Relaxed crystal structures

Cu3Ge2Sb5 (P4/mmm), relaxed in r2SCAN+rVV10:
{"group": "P4/mmm", "cell": {"a": 2.972, "c": 25.784}, "sites": [["Cu", "1a", 0, 0, 0], ["Cu", "2h", 0.5, 0.5, 0.1439], ["Ge", "2g", 0, 0, 0.0899], ["Sb", "1b", 0, 0, 0.5], ["Sb", "2g", 0, 0, 0.3826], ["Sb", "2h", 0.5, 0.5, 0.2443]]}

Cu3Ge2Sb5 (I-4m2), relaxed in r2SCAN+rVV10:
{"group": "I-4m2", "cell": {"a": 4.013, "c": 31.856}, "sites": [["Cu", "2a", 0, 0, 0], ["Cu", "4e", 0, 0, 0.2015], ["Ge", "4e", 0, 0, 0.3992], ["Sb", "4f", 0, 0.5, 0.0477], ["Sb", "2c", 0, 0.5, 0.25], ["Sb", "4f", 0, 0.5, 0.654]]}

Cu3Ge2Sb5 (P3), relaxed in r2SCAN+rVV10:
{"group": "P3", "cell": {"a": 4.264, "c": 30.302}, "sites": [["Cu", "3d", 0.3283, -0.005, 0], ["Cu", "3d", 0.658, -0.0013, 0.0694], ["Ge", "1a", 0, 0, 0.1303], ["Ge", "1a", 0, 0, 0.2108], ["Ge", "1b", "1/3", "2/3", 0.2344], ["Ge", "1b", "1/3", "2/3", 0.3158], ["Sb", "1c", "2/3", "1/3", 0.3537], ["Sb", "1a", 0, 0, 0.433], ["Sb", "1b", "1/3", "2/3", 0.484], ["Sb", "1c", "2/3", "1/3", 0.5608], ["Sb", "1a", 0, 0, 0.6123], ["Sb", "1b", "1/3", "2/3", 0.6869], ["Sb", "1c", "2/3", "1/3", 0.7393], ["Sb", "1a", 0, 0, 0.8099], ["Sb", "1b", "1/3", "2/3", 0.865], ["Sb", "1c", "2/3", "1/3", 0.9288]]}

Cu3Ge2Sb5 (P3), relaxed in r2SCAN+rVV10:
{"group": "P3", "cell": {"a": 4.274, "c": 119.282}, "sites": [["Cu", "3d", 0.3281, -0.0052, 0], ["Cu", "3d", 0.6668, -0.001, 0.0175], ["Cu", "1a", 0, 0, 0.035], ["Cu", "1b", "1/3", "2/3", 0.035], ["Cu", "1c", "2/3", "1/3", 0.0349], ["Cu", "3d", 0.3337, 0.0002, 0.0525], ["Cu", "3d", 0.6667, -0.0001, 0.07], ["Cu", "1a", 0, 0, 0.0875], ["Cu", "1b", "1/3", "2/3", 0.0874], ["Cu", "1c", "2/3", "1/3", 0.0874], ["Cu", "3d", 0.3338, 0, 0.105], ["Cu", "3d", 0.6569, -0.0003, 0.1225], ["Ge", "1a", 0, 0, 0.1379], ["Ge", "1a", 0, 0, 0.1583], ["Ge", "1b", "1/3", "2/3", 0.1643], ["Ge", "1b", "1/3", "2/3", 0.185], ["Ge", "1c", "2/3", "1/3", 0.1909], ["Ge", "1c", "2/3", "1/3", 0.2116], ["Ge", "1a", 0, 0, 0.2176], ["Ge", "1a", 0, 0, 0.2382], ["Ge", "1b", "1/3", "2/3", 0.2443], ["Ge", "1b", "1/3", "2/3", 0.2649], ["Ge", "1c", "2/3", "1/3", 0.271], ["Ge", "1c", "2/3", "1/3", 0.2916], ["Ge", "1a", 0, 0, 0.2976], ["Ge", "1a", 0, 0, 0.3183], ["Ge", "1b", "1/3", "2/3", 0.3241], ["Ge", "1b", "1/3", "2/3", 0.3447], ["Sb", "1c", "2/3", "1/3", 0.3543], ["Sb", "1a", 0, 0, 0.3743], ["Sb", "1b", "1/3", "2/3", 0.3871], ["Sb", "1c", "2/3", "1/3", 0.4066], ["Sb", "1a", 0, 0, 0.4195], ["Sb", "1b", "1/3", "2/3", 0.4388], ["Sb", "1c", "2/3", "1/3", 0.4517], ["Sb", "1a", 0, 0, 0.471], ["Sb", "1b", "1/3", "2/3", 0.4839], ["Sb", "1c", "2/3", "1/3", 0.5032], ["Sb", "1a", 0, 0, 0.516], ["Sb", "1b", "1/3", "2/3", 0.5354], ["Sb", "1c", "2/3", "1/3", 0.5482], ["Sb", "1a", 0, 0, 0.5676], ["Sb", "1b", "1/3", "2/3", 0.5804], ["Sb", "1c", "2/3", "1/3", 0.5998], ["Sb", "1a", 0, 0, 0.6126], ["Sb", "1b", "1/3", "2/3", 0.632], ["Sb", "1c", "2/3", "1/3", 0.6448], ["Sb", "1a", 0, 0, 0.6642], ["Sb", "1b", "1/3", "2/3", 0.677], ["Sb", "1c", "2/3", "1/3", 0.6963], ["Sb", "1a", 0, 0, 0.7092], ["Sb", "1b", "1/3", "2/3", 0.7285], ["Sb", "1c", "2/3", "1/3", 0.7414], ["Sb", "1a", 0, 0, 0.7607], ["Sb", "1b", "1/3", "2/3", 0.7736], ["Sb", "1c", "2/3", "1/3", 0.7929], ["Sb", "1a", 0, 0, 0.8058], ["Sb", "1b", "1/3", "2/3", 0.8251], ["Sb", "1c", "2/3", "1/3", 0.838], ["Sb", "1a", 0, 0, 0.8572], ["Sb", "1b", "1/3", "2/3", 0.8701], ["Sb", "1c", "2/3", "1/3", 0.8892], ["Sb", "1a", 0, 0, 0.9023], ["Sb", "1b", "1/3", "2/3", 0.921], ["Sb", "1c", "2/3", "1/3", 0.9343], ["Sb", "1a", 0, 0, 0.952], ["Sb", "1b", "1/3", "2/3", 0.966], ["Sb", "1c", "2/3", "1/3", 0.982]]}

Cu3Ge (Pmmn), no spin, relaxed in r2SCAN+rVV10:
{"group": "Pmmn", "origin": 1, "cell": {"a": 5.214, "b": 4.158, "c": 4.507}, "sites": [["Ge", "2a", 0, 0, 0.6752], ["Cu", "2b", 0, 0.5, 0.3351], ["Cu", "4f", 0.2513, 0, 0.1639]]}

Cu4Ge2Sb5 (P3), no spin, relaxed in r2SCAN+rVV10:
{"group": "P3", "cell": {"a": 4.271, "c": 31.963}, "sites": [["Cu", "3d", 0.3361, 0.0033, 0], ["Cu", "3d", 0.6564, 0.0008, 0.0653], ["Cu", "1a", 0, 0, 0.9352], ["Cu", "1b", "1/3", "2/3", 0.9351], ["Ge", "1a", 0, 0, 0.1223], ["Ge", "1a", 0, 0, 0.1981], ["Ge", "1b", "1/3", "2/3", 0.22], ["Ge", "1b", "1/3", "2/3", 0.2972], ["Sb", "1c", "2/3", "1/3", 0.3328], ["Sb", "1a", 0, 0, 0.408], ["Sb", "1b", "1/3", "2/3", 0.456], ["Sb", "1c", "2/3", "1/3", 0.5295], ["Sb", "1a", 0, 0, 0.5776], ["Sb", "1b", "1/3", "2/3", 0.6504], ["Sb", "1c", "2/3", "1/3", 0.6986], ["Sb", "1a", 0, 0, 0.7714], ["Sb", "1b", "1/3", "2/3", 0.8201], ["Sb", "1c", "2/3", "1/3", 0.9037]]}

Cu5Ge2Sb5 (P3), no spin, relaxed in r2SCAN+rVV10:
{"group": "P3", "cell": {"a": 4.262, "c": 32.871}, "sites": [["Cu", "3d", 0.3345, 0.0017, 0], ["Cu", "3d", 0.6683, 0.0006, 0.0629], ["Cu", "1a", 0, 0, 0.9364], ["Cu", "1b", "1/3", "2/3", 0.9377], ["Cu", "1b", "1/3", "2/3", 0.1262], ["Cu", "1c", "2/3", "1/3", 0.1274], ["Ge", "1a", 0, 0, 0.1413], ["Ge", "1a", 0, 0, 0.2183], ["Ge", "1b", "1/3", "2/3", 0.2401], ["Ge", "1b", "1/3", "2/3", 0.3151], ["Sb", "1c", "2/3", "1/3", 0.3501], ["Sb", "1a", 0, 0, 0.4234], ["Sb", "1b", "1/3", "2/3", 0.4702], ["Sb", "1c", "2/3", "1/3", 0.5423], ["Sb", "1a", 0, 0, 0.5892], ["Sb", "1b", "1/3", "2/3", 0.6604], ["Sb", "1c", "2/3", "1/3", 0.7074], ["Sb", "1a", 0, 0, 0.7782], ["Sb", "1b", "1/3", "2/3", 0.8258], ["Sb", "1c", "2/3", "1/3", 0.9053]]}

Cu3Ge2Sb5 (P1), relaxed in r2SCAN+rVV10:
{"group": "P1", "cell": {"a": 4.31, "b": 4.31, "c": 114.98, "alpha": 89.69, "beta": 90.74, "gamma": 120}, "sites": [["Ge", "1a", 0, 0, 0], ["Cu", "1a", 0.3355, 0.6683, -0.0003], ["Cu", "1a", 0.6683, 0.3353, -0.0003], ["Cu", "1a", 0.3386, 0.0019, 0.0182], ["Cu", "1a", 0.0033, 0.3337, 0.0186], ["Cu", "1a", 0.672, 0.6686, 0.0186], ["Cu", "1a", 0.0129, 0, 0.0371], ["Ge", "1a", 0.3448, 0.6685, 0.037], ["Cu", "1a", 0.6763, 0.3322, 0.0371], ["Cu", "1a", 0.3528, -0.0008, 0.0557], ["Cu", "1a", 0.0189, 0.3335, 0.0555], ["Cu", "1a", 0.6842, 0.6648, 0.0556], ["Ge", "1a", 0.0261, 0, 0.0741], ["Cu", "1a", 0.3593, 0.6661, 0.0742], ["Cu", "1a", 0.6934, 0.3335, 0.0741], ["Cu", "1a", 0.3676, 0.0005, 0.0927], ["Cu", "1a", 0.0331, 0.3333, 0.0927], ["Cu", "1a", 0.7005, 0.666, 0.0927], ["Cu", "1a", 0.0397, 0.0002, 0.1111], ["Ge", "1a", 0.3737, 0.6668, 0.1112], ["Cu", "1a", 0.707, 0.334, 0.1113], ["Cu", "1a", 0.3769, -0.0007, 0.1296], ["Cu", "1a", 0.0455, 0.3298, 0.1297], ["Cu", "1a", 0.7155, 0.6686, 0.1297], ["Cu", "1a", 0.3842, 0.6665, 0.1478], ["Cu", "1a", 0.7172, 0.3324, 0.1476], ["Ge", "1a", 0.0521, -0.0001, 0.1509], ["Ge", "1a", 0.0526, -0.0218, 0.173], ["Ge", "1a", 0.3882, 0.6451, 0.1792], ["Ge", "1a", 0.3967, 0.6475, 0.2008], ["Ge", "1a", 0.7323, 0.3145, 0.2069], ["Ge", "1a", 0.7403, 0.3153, 0.2284], ["Ge", "1a", 0.0759, -0.0178, 0.2345], ["Ge", "1a", 0.0837, -0.017, 0.256], ["Ge", "1a", 0.4192, 0.6499, 0.262], ["Ge", "1a", 0.427, 0.6507, 0.2835], ["Ge", "1a", 0.7625, 0.3176, 0.2894], ["Ge", "1a", 0.7702, 0.3183, 0.3108], ["Sb", "1a", 0.1071, -0.0146, 0.3206], ["Sb", "1a", 0.4478, 0.6527, 0.3411], ["Sb", "1a", 0.7859, 0.3199, 0.3543], ["Sb", "1a", 0.1265, -0.0128, 0.3743], ["Sb", "1a", 0.4646, 0.6544, 0.3875], ["Sb", "1a", 0.8051, 0.3217, 0.4074], ["Sb", "1a", 0.1433, -0.0111, 0.4206], ["Sb", "1a", 0.4838, 0.6562, 0.4405], ["Sb", "1a", 0.8219, 0.3234, 0.4537], ["Sb", "1a", 0.1624, -0.0092, 0.4735], ["Sb", "1a", 0.5006, 0.658, 0.4867], ["Sb", "1a", 0.8411, 0.3253, 0.5066], ["Sb", "1a", 0.1792, -0.0075, 0.5198], ["Sb", "1a", 0.5197, 0.6599, 0.5397], ["Sb", "1a", 0.8578, 0.3271, 0.5528], ["Sb", "1a", 0.1983, -0.0056, 0.5727], ["Sb", "1a", 0.5364, 0.6616, 0.5859], ["Sb", "1a", 0.8769, 0.329, 0.6058], ["Sb", "1a", 0.215, -0.0038, 0.619], ["Sb", "1a", 0.5555, 0.6636, 0.6388], ["Sb", "1a", 0.8936, 0.3308, 0.652], ["Sb", "1a", 0.2341, -0.0018, 0.6719], ["Sb", "1a", 0.5722, 0.6654, 0.6851], ["Sb", "1a", 0.9127, 0.3328, 0.705], ["Sb", "1a", 0.2508, 0, 0.7182], ["Sb", "1a", 0.5912, 0.6674, 0.738], ["Sb", "1a", 0.9293, 0.3346, 0.7512], ["Sb", "1a", 0.2697, 0.0019, 0.7711], ["Sb", "1a", 0.6079, 0.6692, 0.7843], ["Sb", "1a", 0.9483, 0.3365, 0.8042], ["Sb", "1a", 0.2864, 0.0038, 0.8174], ["Sb", "1a", 0.6268, 0.6711, 0.8372], ["Sb", "1a", 0.9649, 0.3384, 0.8504], ["Sb", "1a", 0.3054, 0.0057, 0.8702], ["Sb", "1a", 0.6433, 0.673, 0.8835], ["Sb", "1a", 0.9841, 0.3401, 0.9033], ["Sb", "1a", 0.3215, 0.0075, 0.9166], ["Sb", "1a", 0.6635, 0.6739, 0.9365], ["Sb", "1a", 0.9998, 0.3415, 0.9499], ["Sb", "1a", 0.3536, 0.0016, 0.9716], ["Cu", "1a", 0.6854, 0.6682, 0.981], ["Cu", "1a", 1.0187, 0.3346, 0.9813]]}

Cu2Sb (P4/nmm), no spin, relaxed in r2SCAN+rVV10:
{"group": "P4/nmm", "origin": 1, "cell": {"a": 3.975, "c": 6.038}, "sites": [["Cu", "2a", 0, 0, 0], ["Cu", "2c", 0, 0.5, 0.2656], ["Sb", "2c", 0, 0.5, 0.7007]]}

Cu3Ge2Sb5 (P1), relaxed in r2SCAN+rVV10:
{"group": "P1", "cell": {"a": 4.298, "b": 4.293, "c": 113.32, "alpha": 89.69, "beta": 90.51, "gamma": 120.03}, "sites": [["Ge", "1a", 0, 0, 0], ["Cu", "1a", 0.3309, 0.6633, 0.002], ["Cu", "1a", 0.6689, 0.338, 0.0032], ["Ge", "1a", 0.3547, -0.0239, 0.0218], ["Cu", "1a", 0.0243, 0.3133, 0.0223], ["Cu", "1a", 0.6863, 0.6377, 0.0251], ["Ge", "1a", -0.0144, 0.0032, 0.0437], ["Cu", "1a", 0.3139, 0.662, 0.0432], ["Cu", "1a", 0.6542, 0.3402, 0.0471], ["Ge", "1a", 0.3659, -0.029, 0.0654], ["Cu", "1a", 0.0391, 0.3113, 0.0645], ["Cu", "1a", 0.7009, 0.6338, 0.0685], ["Ge", "1a", -0.0168, -0.0102, 0.0873], ["Cu", "1a", 0.309, 0.6497, 0.0856], ["Cu", "1a", 0.6487, 0.3276, 0.0901], ["Ge", "1a", 0.3873, -0.013, 0.1095], ["Cu", "1a", 0.0601, 0.3253, 0.1068], ["Cu", "1a", 0.7218, 0.647, 0.1113], ["Ge", "1a", -0.0135, -0.0322, 0.1314], ["Cu", "1a", 0.314, 0.6309, 0.1283], ["Cu", "1a", 0.6534, 0.3084, 0.1325], ["Ge", "1a", 0.3981, -0.0014, 0.1531], ["Cu", "1a", 0.0675, 0.335, 0.1498], ["Cu", "1a", 0.7298, 0.6568, 0.1537], ["Ge", "1a", -0.0052, -0.0384, 0.1751], ["Cu", "1a", 0.3247, 0.625, 0.1714], ["Cu", "1a", 0.6627, 0.3009, 0.1747], ["Ge", "1a", 0.386, -0.0063, 0.1972], ["Cu", "1a", 0.0533, 0.3309, 0.1932], ["Cu", "1a", 0.716, 0.654, 0.1953], ["Cu", "1a", 0.3729, 0.6348, 0.2149], ["Cu", "1a", 0.7138, 0.3131, 0.2158], ["Ge", "1a", 0.0376, -0.0265, 0.2212], ["Ge", "1a", 0.081, -0.0358, 0.2431], ["Ge", "1a", 0.4149, 0.6306, 0.2495], ["Ge", "1a", 0.4184, 0.6337, 0.2713], ["Ge", "1a", 0.7531, 0.3003, 0.2775], ["Ge", "1a", 0.7583, 0.2997, 0.2992], ["Sb", "1a", 0.094, -0.0337, 0.3092], ["Sb", "1a", 0.4323, 0.6328, 0.3301], ["Sb", "1a", 0.7687, 0.2993, 0.3435], ["Sb", "1a", 0.1069, -0.034, 0.3639], ["Sb", "1a", 0.4433, 0.6324, 0.3774], ["Sb", "1a", 0.7816, 0.299, 0.3976], ["Sb", "1a", 0.118, -0.0345, 0.4111], ["Sb", "1a", 0.4562, 0.6321, 0.4313], ["Sb", "1a", 0.7926, 0.2985, 0.4448], ["Sb", "1a", 0.1308, -0.0348, 0.465], ["Sb", "1a", 0.4672, 0.6316, 0.4784], ["Sb", "1a", 0.8054, 0.2983, 0.4987], ["Sb", "1a", 0.1418, -0.0353, 0.5121], ["Sb", "1a", 0.48, 0.6314, 0.5324], ["Sb", "1a", 0.8164, 0.2978, 0.5458], ["Sb", "1a", 0.1546, -0.0355, 0.5661], ["Sb", "1a", 0.491, 0.631, 0.5795], ["Sb", "1a", 0.8292, 0.2977, 0.5997], ["Sb", "1a", 0.1656, -0.0359, 0.6132], ["Sb", "1a", 0.5038, 0.6308, 0.6334], ["Sb", "1a", 0.8402, 0.2972, 0.6469], ["Sb", "1a", 0.1785, -0.0361, 0.6671], ["Sb", "1a", 0.5149, 0.6303, 0.6805], ["Sb", "1a", 0.8531, 0.297, 0.7008], ["Sb", "1a", 0.1895, -0.0366, 0.7142], ["Sb", "1a", 0.5277, 0.6301, 0.7345], ["Sb", "1a", 0.864, 0.2964, 0.7479], ["Sb", "1a", 0.2023, -0.0369, 0.7682], ["Sb", "1a", 0.5386, 0.6295, 0.7816], ["Sb", "1a", 0.8769, 0.2961, 0.8018], ["Sb", "1a", 0.2131, -0.0376, 0.8153], ["Sb", "1a", 0.5516, 0.6291, 0.8355], ["Sb", "1a", 0.8876, 0.2953, 0.849], ["Sb", "1a", 0.2265, -0.038, 0.8692], ["Sb", "1a", 0.5621, 0.6278, 0.8827], ["Sb", "1a", 0.9027, 0.2955, 0.9029], ["Sb", "1a", 0.2372, -0.0394, 0.9164], ["Sb", "1a", 0.5832, 0.6307, 0.9367], ["Sb", "1a", 0.9158, 0.2945, 0.9504], ["Sb", "1a", 0.308, -0.0088, 0.9726], ["Cu", "1a", 0.6392, 0.6532, 0.9824], ["Cu", "1a", 0.9763, 0.33, 0.9823]]}

Cu3Ge2Sb5 (I-43m), relaxed in r2SCAN+rVV10:
{"group": "I-43m", "cell": {"a": 9.414}, "sites": [["Cu", "12e", 0.3256, 0, 0], ["Sb", "12d", 0.25, 0.5, 0], ["Ge", "8c", 0.1581, 0.1581, 0.1581], ["Sb", "8c", 0.8316, 0.8316, 0.8316]]}

CuGe2Sb3 (Imm2), no spin, relaxed in r2SCAN+rVV10:
{"group": "Imm2", "cell": {"a": 12.754, "b": 4.279, "c": 6.015}, "sites": [["Cu", "2a", 0, 0, 0], ["Ge", "4c", 0.3353, 0, -0.0223], ["Sb", "2b", 0, 0.5, 0.2118], ["Sb", "4c", 0.1573, 0, 0.7478]]}

Cu3Ge2Sb5 (R-3m), relaxed in r2SCAN+rVV10:
{"group": "R-3m", "cell": {"a": 4.127, "c": 191.099}, "sites": [["Cu", "6c", 0, 0, 0.0645], ["Cu", "6c", 0, 0, 0.0778], ["Cu", "6c", 0, 0, 0.2483], ["Cu", "6c", 0, 0, 0.2751], ["Cu", "6c", 0, 0, 0.3904], ["Cu", "6c", 0, 0, 0.4178], ["Ge", "6c", 0, 0, 0.1518], ["Ge", "6c", 0, 0, 0.1647], ["Ge", "6c", 0, 0, 0.4682], ["Ge", "6c", 0, 0, 0.4811], ["Sb", "6c", 0, 0, 0.015], ["Sb", "6c", 0, 0, 0.0507], ["Sb", "6c", 0, 0, 0.0915], ["Sb", "6c", 0, 0, 0.1286], ["Sb", "6c", 0, 0, 0.2185], ["Sb", "6c", 0, 0, 0.2968], ["Sb", "6c", 0, 0, 0.3267], ["Sb", "6c", 0, 0, 0.3615], ["Sb", "6c", 0, 0, 0.4042], ["Sb", "6c", 0, 0, 0.4398]]}

Cu2Sb (R3m), no spin, relaxed in r2SCAN+rVV10:
{"group": "R3m", "cell": {"a": 4.105, "c": 32.591}, "sites": [["Sb", "3a", 0, 0, 0.3333], ["Sb", "3a", 0, 0, 0.1197], ["Sb", "3a", 0, 0, 0.879], ["Cu", "3a", 0, 0, 0.0386], ["Cu", "3a", 0, 0, 0.9601], ["Cu", "3a", 0, 0, 0.414], ["Cu", "3a", 0, 0, 0.2538], ["Cu", "3a", 0, 0, 0.7424], ["Cu", "3a", 0, 0, 0.5857]]}
